Relaxed structures: P-3m1 SrMg2N2(0001) on Pm-3m CsHgF3(100)

9 cells of SrMg2N2(0001) on 5 of CsHgF3(100), with [1-100] along [011]; the film is strained by +3.6% and −0.3% in the plane and −0.8% along its normal. The learned potential PET-MAD placed the film on the substrate, for up to three pairs of terminations. DFT then relaxed up to 6 Å on each side of the interface, with the rest of the substrate held and the rest of the film rigid, and the same atoms of each slab alone.

The interface (25 Cs, 75 F, 25 Hg, 54 Mg, 54 N and 27 Sr atoms), relaxed in r2SCAN+rVV10:
260
Lattice="4.5725 4.5725 0 -13.7176 9.145 0 0 0 53.76" pbc="T T F"
F -2.294 2.288 7.093
F 2.279 2.288 7.093
F -6.866 6.86 7.093
F -2.294 6.86 7.093
F -6.866 11.433 7.093
Cs -4.578 4.571 7.304
Cs -0.005 4.571 7.304
Cs 4.567 4.571 7.304
Cs -9.15 9.143 7.304
Cs -4.578 9.143 7.304
Hg -2.289 2.289 9.336
Hg 2.284 2.289 9.336
Hg -6.861 6.862 9.336
Hg -2.289 6.862 9.336
Hg -6.861 11.434 9.336
F -0.003 2.275 9.386
F -2.294 4.574 9.388
F 2.279 4.574 9.388
F -9.148 6.847 9.386
F -4.575 6.847 9.386
F -0.003 6.847 9.386
F -11.439 9.146 9.388
F -6.866 9.146 9.388
F -2.294 9.146 9.388
F -9.148 11.42 9.386
F -2.288 2.283 11.627
F 2.284 2.283 11.627
F -6.861 6.856 11.627
F -2.288 6.856 11.627
F -6.861 11.428 11.627
Cs -4.576 4.569 11.677
Cs -0.004 4.569 11.677
Cs 4.569 4.569 11.677
Cs -9.149 9.142 11.677
Cs -4.576 9.142 11.677
Hg -2.286 2.286 13.914
F 0 2.286 13.914
Hg 2.286 2.286 13.914
F -6.859 4.572 13.914
F -2.286 4.572 13.914
F 2.286 4.572 13.914
F -9.145 6.859 13.914
Hg -6.859 6.859 13.914
F -4.572 6.859 13.914
Hg -2.286 6.859 13.914
F 0 6.859 13.914
F -11.431 9.145 13.914
F -6.859 9.145 13.914
F -9.145 11.431 13.914
Hg -6.859 11.431 13.914
Cs 0 0 16.2
F -2.286 2.286 16.2
F 2.286 2.286 16.2
Cs -4.573 4.573 16.2
Cs 0 4.572 16.2
F -6.859 6.859 16.2
F -2.286 6.859 16.2
Cs -9.145 9.145 16.2
Cs -4.573 9.145 16.2
F -6.859 11.431 16.2
Hg -2.286 2.286 18.487
F 0 2.286 18.487
Hg 2.286 2.286 18.487
F -6.859 4.572 18.487
F -2.286 4.572 18.487
F 2.286 4.572 18.487
F -9.145 6.859 18.487
Hg -6.859 6.859 18.487
F -4.572 6.859 18.487
Hg -2.286 6.859 18.487
F 0 6.859 18.487
F -11.431 9.145 18.487
F -6.859 9.145 18.487
F -9.145 11.431 18.487
Hg -6.859 11.431 18.487
Cs 0 0 20.773
F -2.286 2.286 20.773
F 2.286 2.286 20.773
Cs -4.573 4.573 20.773
Cs 0 4.572 20.773
F -6.859 6.859 20.773
F -2.286 6.859 20.773
Cs -9.145 9.145 20.773
Cs -4.573 9.145 20.773
F -6.859 11.431 20.773
Hg -2.286 2.286 23.059
F 0 2.286 23.059
Hg 2.286 2.286 23.059
F -6.859 4.572 23.059
F -2.286 4.572 23.059
F 2.286 4.572 23.059
F -9.145 6.859 23.059
Hg -6.859 6.859 23.059
F -4.572 6.859 23.059
Hg -2.286 6.859 23.059
F 0 6.859 23.059
F -11.431 9.145 23.059
F -6.859 9.145 23.059
F -9.145 11.431 23.059
Hg -6.859 11.431 23.059
Cs -4.67 4.511 24.93
Cs -0.141 0.159 25.174
Cs 0.158 4.547 25.198
Cs -9.001 8.965 25.176
Cs -4.677 9.216 25.196
F -2.174 6.744 25.462
F -11.257 11.495 25.479
F -6.827 11.57 25.491
F -6.63 6.754 25.601
F -2.306 2.909 25.768
F -2.995 8.956 27.349
F 0.034 2.817 27.448
F -4.106 5.324 27.399
F 0.183 6.175 27.449
F -6.429 9.085 27.45
F -12.408 9.403 27.45
F 2.621 4.795 27.489
F -8.963 7.047 27.518
F -8.935 10.395 27.456
Hg -2.124 6.782 27.625
Hg -11.111 11.458 27.666
Hg -6.892 11.728 27.657
Hg -6.491 6.464 27.834
Hg -2.59 3.194 27.866
F -4.529 7.612 29.074
Mg -0.232 2.902 29.277
Mg 2.585 4.487 29.34
Mg -4.001 5.521 29.266
Mg 0.003 6.277 29.339
Mg -6.143 8.841 29.276
Mg -3.074 8.937 29.283
Mg -12.373 9.514 29.332
Mg -8.782 10.467 29.333
Mg -9.302 7.186 29.384
N -2.089 6.77 29.816
N -10.785 11.144 29.826
N -7.162 12.094 29.8
N -3.286 3.46 29.861
N -6.025 5.588 29.853
N -0.418 1.034 30.282
N 0.634 4.545 30.274
N -8.11 8.733 30.279
N -4.671 9.894 30.373
Sr -5.241 3.934 31.605
Sr -1.6 4.937 31.602
Sr -7.592 6.605 31.723
Sr 1.065 2.528 31.839
Sr 2.037 6.122 31.781
Sr -4.209 7.654 31.765
Sr -10.164 9.094 31.779
Sr -6.656 10.244 31.819
Sr -9.212 12.7 31.751
N -1.028 3.07 33.539
N 2.559 4.072 33.542
N -3.579 5.604 33.47
N -0.014 6.638 33.506
N -6.078 8.143 33.545
N -2.549 9.128 33.503
N -12.185 9.656 33.539
N -8.663 10.7 33.541
N -9.675 7.168 33.564
Mg -2.047 7.097 34.049
Mg -0.524 1.022 34.081
Mg -3.087 3.582 34.061
Mg 0.468 4.596 34.051
Mg -5.603 6.07 34.067
Mg -8.136 8.634 34.077
Mg -4.582 9.676 34.065
Mg -10.672 11.18 34.113
Mg -7.138 12.217 34.114
Mg -1.014 3.074 35.718
Mg 2.542 4.09 35.718
Mg -3.554 5.615 35.718
Mg 0.002 6.631 35.718
Mg -9.651 7.139 35.718
Mg -6.095 8.155 35.718
Mg -2.538 9.171 35.718
Mg -12.191 9.679 35.718
Mg -8.635 10.695 35.718
N -0.517 1.031 36.28
N -3.057 3.571 36.28
N 0.499 4.588 36.28
N -5.598 6.112 36.28
N -2.041 7.128 36.28
N -8.138 8.652 36.28
N -4.582 9.668 36.28
N -10.678 11.192 36.28
N -7.122 12.209 36.28
Sr 1.011 2.559 38.045
Sr -5.086 4.083 38.045
Sr -1.529 5.099 38.045
Sr 2.027 6.116 38.045
Sr -7.626 6.624 38.045
Sr -4.07 7.64 38.045
Sr -10.166 9.164 38.045
Sr -6.61 10.18 38.045
Sr -9.15 12.72 38.045
N -1.015 3.073 39.81
N 2.541 4.089 39.81
N -3.556 5.613 39.81
N 0.001 6.629 39.81
N -9.652 7.137 39.81
N -6.096 8.153 39.81
N -2.54 9.17 39.81
N -12.193 9.678 39.81
N -8.636 10.694 39.81
Mg -0.518 1.029 40.372
Mg -3.059 3.569 40.372
Mg 0.498 4.585 40.372
Mg -5.599 6.11 40.372
Mg -2.043 7.126 40.372
Mg -8.139 8.65 40.372
Mg -4.583 9.666 40.372
Mg -10.68 11.19 40.372
Mg -7.123 12.206 40.372
Mg -1.014 3.074 42.003
Mg 2.542 4.09 42.003
Mg -3.554 5.615 42.003
Mg 0.002 6.631 42.003
Mg -9.651 7.139 42.003
Mg -6.095 8.155 42.003
Mg -2.538 9.171 42.003
Mg -12.191 9.679 42.003
Mg -8.635 10.695 42.003
N -0.511 1.035 42.557
N -3.052 3.575 42.557
N 0.505 4.591 42.557
N -5.592 6.115 42.557
N -2.035 7.131 42.557
N -8.132 8.656 42.557
N -4.576 9.672 42.557
N -10.673 11.196 42.557
N -7.116 12.212 42.557
Sr 1.041 2.586 44.326
Sr -5.056 4.11 44.326
Sr -1.499 5.126 44.326
Sr 2.057 6.142 44.326
Sr -7.596 6.65 44.326
Sr -4.04 7.666 44.326
Sr -10.136 9.19 44.326
Sr -6.58 10.207 44.326
Sr -9.12 12.747 44.326
N -0.976 3.109 46.085
N 2.58 4.125 46.085
N -3.517 5.65 46.085
N 0.04 6.666 46.085
N -9.613 7.174 46.085
N -6.057 8.19 46.085
N -2.5 9.206 46.085
N -12.154 9.714 46.085
N -8.597 10.73 46.085
Mg -0.465 1.082 46.66
Mg -3.005 3.622 46.66
Mg 0.551 4.638 46.66
Mg -5.546 6.162 46.66
Mg -1.989 7.179 46.66
Mg -8.086 8.703 46.66
Mg -4.529 9.719 46.66
Mg -10.626 11.243 46.66
Mg -7.07 12.259 46.66

The strained slab of P-3m1 SrMg2N2(0001) alone (54 Mg, 54 N and 27 Sr atoms), relaxed in r2SCAN+rVV10:
135
Lattice="4.5725 4.5725 0 -13.7176 9.145 0 0 0 30.24" pbc="T T F"
Mg -1.074 3.022 6.509
Mg 2.482 4.038 6.508
Mg -3.615 5.562 6.508
Mg -0.058 6.579 6.509
Mg -9.711 7.087 6.509
Mg -6.155 8.103 6.509
Mg -2.598 9.119 6.508
Mg -12.252 9.627 6.509
Mg -8.695 10.643 6.509
N -0.561 0.995 7.09
N -3.101 3.535 7.09
N 0.455 4.552 7.09
N -5.641 6.076 7.09
N -2.085 7.092 7.09
N -8.182 8.616 7.09
N -4.625 9.632 7.09
N -10.722 11.156 7.09
N -7.166 12.173 7.09
Sr 0.981 2.537 8.836
Sr -5.116 4.06 8.834
Sr -1.56 5.076 8.834
Sr 1.996 6.092 8.834
Sr -7.657 6.6 8.835
Sr -4.101 7.616 8.834
Sr -10.198 9.14 8.834
Sr -6.641 10.156 8.835
Sr -9.181 12.697 8.834
N -1.027 3.068 10.598
N 2.529 4.084 10.598
N -3.568 5.608 10.598
N -0.011 6.625 10.598
N -9.664 7.133 10.598
N -6.108 8.149 10.598
N -2.552 9.165 10.598
N -12.205 9.673 10.598
N -8.648 10.689 10.598
Mg -0.528 1.028 11.158
Mg -3.068 3.568 11.158
Mg 0.488 4.585 11.159
Mg -5.608 6.108 11.158
Mg -2.052 7.125 11.158
Mg -8.149 8.649 11.158
Mg -4.592 9.665 11.158
Mg -10.688 11.189 11.158
Mg -7.132 12.205 11.158
Mg -1.016 3.079 12.793
Mg 2.541 4.096 12.793
Mg -3.556 5.62 12.793
Mg 0 6.636 12.793
Mg -9.653 7.144 12.793
Mg -6.096 8.16 12.793
Mg -2.54 9.176 12.793
Mg -12.193 9.684 12.793
Mg -8.637 10.7 12.793
N -0.519 1.036 13.355
N -3.059 3.577 13.355
N 0.497 4.593 13.355
N -5.6 6.117 13.355
N -2.043 7.133 13.355
N -8.14 8.657 13.355
N -4.584 9.673 13.355
N -10.68 11.197 13.355
N -7.124 12.214 13.355
Sr 1.009 2.564 15.12
Sr -5.088 4.088 15.12
Sr -1.531 5.105 15.12
Sr 2.025 6.121 15.12
Sr -7.628 6.629 15.12
Sr -4.072 7.645 15.12
Sr -10.168 9.169 15.12
Sr -6.612 10.185 15.12
Sr -9.152 12.726 15.12
N -1.017 3.078 16.886
N 2.539 4.094 16.886
N -3.558 5.618 16.886
N -0.001 6.634 16.886
N -9.654 7.142 16.886
N -6.098 8.159 16.886
N -2.542 9.175 16.886
N -12.195 9.683 16.886
N -8.638 10.699 16.886
Mg -0.52 1.034 17.447
Mg -3.061 3.574 17.447
Mg 0.496 4.59 17.447
Mg -5.601 6.115 17.447
Mg -2.045 7.131 17.447
Mg -8.141 8.655 17.447
Mg -4.585 9.671 17.447
Mg -10.682 11.195 17.447
Mg -7.125 12.211 17.447
Mg -1.016 3.079 19.078
Mg 2.541 4.096 19.078
Mg -3.556 5.62 19.078
Mg 0 6.636 19.078
Mg -9.653 7.144 19.078
Mg -6.096 8.16 19.078
Mg -2.54 9.176 19.078
Mg -12.193 9.684 19.078
Mg -8.637 10.7 19.078
N -0.513 1.04 19.633
N -3.054 3.58 19.633
N 0.503 4.596 19.633
N -5.594 6.12 19.633
N -2.038 7.137 19.633
N -8.134 8.661 19.633
N -4.578 9.677 19.633
N -10.675 11.201 19.633
N -7.118 12.217 19.633
Sr 1.039 2.591 21.401
Sr -5.058 4.115 21.401
Sr -1.501 5.131 21.401
Sr 2.055 6.147 21.401
Sr -7.598 6.655 21.401
Sr -4.042 7.671 21.401
Sr -10.138 9.195 21.401
Sr -6.582 10.212 21.401
Sr -9.122 12.752 21.401
N -0.978 3.114 23.16
N 2.578 4.131 23.16
N -3.519 5.655 23.16
N 0.038 6.671 23.16
N -9.615 7.179 23.16
N -6.059 8.195 23.16
N -2.503 9.211 23.16
N -12.156 9.719 23.16
N -8.599 10.735 23.16
Mg -0.467 1.087 23.735
Mg -3.007 3.627 23.735
Mg 0.549 4.643 23.735
Mg -5.548 6.168 23.735
Mg -1.991 7.184 23.735
Mg -8.088 8.708 23.735
Mg -4.531 9.724 23.735
Mg -10.628 11.248 23.735
Mg -7.072 12.264 23.735
